Relaxed structures: Fm-3m NaI(110) on P42/mnm GeO2(110)

2 cells of NaI(110) on 3 of GeO2(110), with [001] along [1-10]; the film is strained by −2.5% and −4.4% in the plane and +3.0% along its normal. The learned potential PET-MAD placed the film on the substrate, for up to three pairs of terminations. DFT then relaxed up to 6 Å on each side of the interface, with the rest of the substrate held and the rest of the film rigid, and the same atoms of each slab alone.

The interface (36 Ge, 16 I, 16 Na and 72 O atoms), relaxed in r2SCAN+rVV10:
140
Lattice="0 6.2219 0 -8.6258 0 0 0 0 50.4" pbc="T T F"
O -5.753 0.003 7.075
O -2.878 0.003 7.075
O -0.003 0.003 7.075
O -7.189 1.957 8.174
O -4.314 1.957 8.174
O -1.438 1.957 8.174
O -7.19 4.259 8.164
O -4.315 4.259 8.164
O -1.44 4.259 8.164
Ge -7.191 6.22 8.15
Ge -4.315 6.22 8.15
Ge -1.44 6.22 8.15
Ge -5.752 3.109 8.46
Ge -2.877 3.109 8.46
Ge -0.002 3.109 8.46
O -5.75 6.217 9.516
O -2.875 6.217 9.516
O 0 6.217 9.516
O -5.751 3.111 10.257
O -2.876 3.111 10.257
O -0.001 3.111 10.257
O -7.189 1.223 11.441
O -4.313 1.223 11.441
O -1.438 1.223 11.441
O -7.188 4.997 11.446
O -4.313 4.997 11.446
O -1.438 4.997 11.446
Ge -5.751 6.221 11.388
Ge -2.876 6.221 11.388
Ge 0 6.221 11.388
Ge -7.188 3.11 11.496
Ge -4.313 3.11 11.496
Ge -1.438 3.11 11.496
O -5.751 3.111 12.653
O -2.875 3.111 12.653
O 0 3.111 12.653
O -5.751 0 13.344
O -2.875 0 13.344
O 0 0 13.344
Ge -7.188 0 14.554
Ge -4.313 0 14.554
Ge -1.438 0 14.554
O -7.188 1.901 14.554
O -4.313 1.901 14.554
O -1.438 1.901 14.554
Ge -5.751 3.111 14.554
Ge -2.875 3.111 14.554
Ge 0 3.111 14.554
O -7.188 4.321 14.554
O -4.313 4.321 14.554
O -1.438 4.321 14.554
O -5.751 0 15.764
O -2.875 0 15.764
O 0 0 15.764
O -5.751 3.111 16.455
O -2.875 3.111 16.455
O 0 3.111 16.455
Ge -5.751 0 17.665
Ge -2.875 0 17.665
Ge 0 0 17.665
O -7.188 1.21 17.665
O -4.313 1.21 17.665
O -1.438 1.21 17.665
Ge -7.188 3.111 17.665
Ge -4.313 3.111 17.665
Ge -1.438 3.111 17.665
O -7.188 5.012 17.665
O -4.313 5.012 17.665
O -1.438 5.012 17.665
O -5.751 3.111 18.875
O -2.875 3.111 18.875
O 0 3.111 18.875
O -5.751 0 19.566
O -2.875 0 19.566
O 0 0 19.566
Ge -7.189 0.001 20.716
Ge -4.299 0.001 20.76
Ge -1.452 -0.001 20.759
O -7.184 1.893 20.77
O -4.308 1.893 20.772
O -1.442 1.892 20.78
Ge -5.748 3.113 20.806
Ge -2.874 3.112 20.825
Ge 0.001 3.109 20.807
O -7.189 4.33 20.77
O -4.308 4.331 20.778
O -1.437 4.328 20.769
O -8.623 0 21.947
O -5.755 0 21.946
O -2.875 0.004 22.019
O -8.621 3.109 22.683
O -5.746 3.114 22.682
O -2.873 3.108 22.699
Ge -8.617 0.002 23.746
Ge -5.755 0 23.745
Ge -2.874 -0.001 23.925
O -7.185 1.172 23.934
O -7.187 5.052 23.934
O -4.342 1.174 23.992
O -1.405 1.175 23.987
Ge -7.184 3.112 23.974
Ge -4.326 3.11 24.016
Ge -1.419 3.112 24.015
O -4.343 5.047 23.989
O -1.402 5.049 23.992
O -8.597 3.117 25.127
O -5.772 3.11 25.13
O -2.872 3.11 25.107
I -2.879 0 26.818
Na -7.192 3.112 27.016
I -7.194 0.001 27.09
Na -2.885 3.111 27.29
Na -5.087 0.001 29.337
Na -0.677 0.001 29.335
I -5.059 3.112 29.427
I -0.707 3.112 29.425
I -7.196 0.001 31.733
I -2.883 0.001 31.654
Na -7.197 3.112 31.744
Na -2.883 3.112 31.726
Na -5.04 0.002 34.051
Na -0.727 0.002 34.051
I -5.04 3.113 34.051
I -0.727 3.113 34.051
I -7.197 0.002 36.376
I -2.884 0.002 36.376
Na -7.197 3.113 36.376
Na -2.884 3.113 36.376
Na -5.04 0.002 38.7
Na -0.727 0.002 38.7
I -5.04 3.113 38.7
I -0.727 3.113 38.7
I -7.198 0.003 40.971
I -2.885 0.003 40.971
Na -7.191 3.115 41.114
Na -2.878 3.115 41.114
Na -5.045 0.005 43.131
Na -0.732 0.005 43.131
I -5.037 3.113 43.411
I -0.725 3.113 43.411

The strained slab of Fm-3m NaI(110) alone (16 I and 16 Na atoms), relaxed in r2SCAN+rVV10:
32
Lattice="0 6.2219 0 -8.6258 0 0 0 0 30.24" pbc="T T F"
I -7.198 0.001 6.927
I -2.885 0.001 6.927
Na -7.205 3.113 7.235
Na -2.892 3.113 7.235
Na -5.042 0.001 9.213
Na -0.729 0.001 9.213
I -5.045 3.112 9.397
I -0.732 3.112 9.397
I -7.2 0 11.619
I -2.887 0 11.619
Na -7.201 3.111 11.69
Na -2.888 3.111 11.69
Na -5.043 0.002 13.953
Na -0.73 0.002 13.953
I -5.043 3.112 13.953
I -0.73 3.112 13.953
I -7.199 0.002 16.278
I -2.886 0.002 16.278
Na -7.199 3.112 16.278
Na -2.886 3.112 16.278
Na -5.043 0.002 18.603
Na -0.73 0.002 18.603
I -5.043 3.112 18.603
I -0.73 3.112 18.603
I -7.201 0.003 20.874
I -2.888 0.003 20.874
Na -7.194 3.115 21.017
Na -2.881 3.115 21.017
Na -5.047 0.004 23.034
Na -0.735 0.004 23.034
I -5.04 3.113 23.313
I -0.727 3.113 23.313
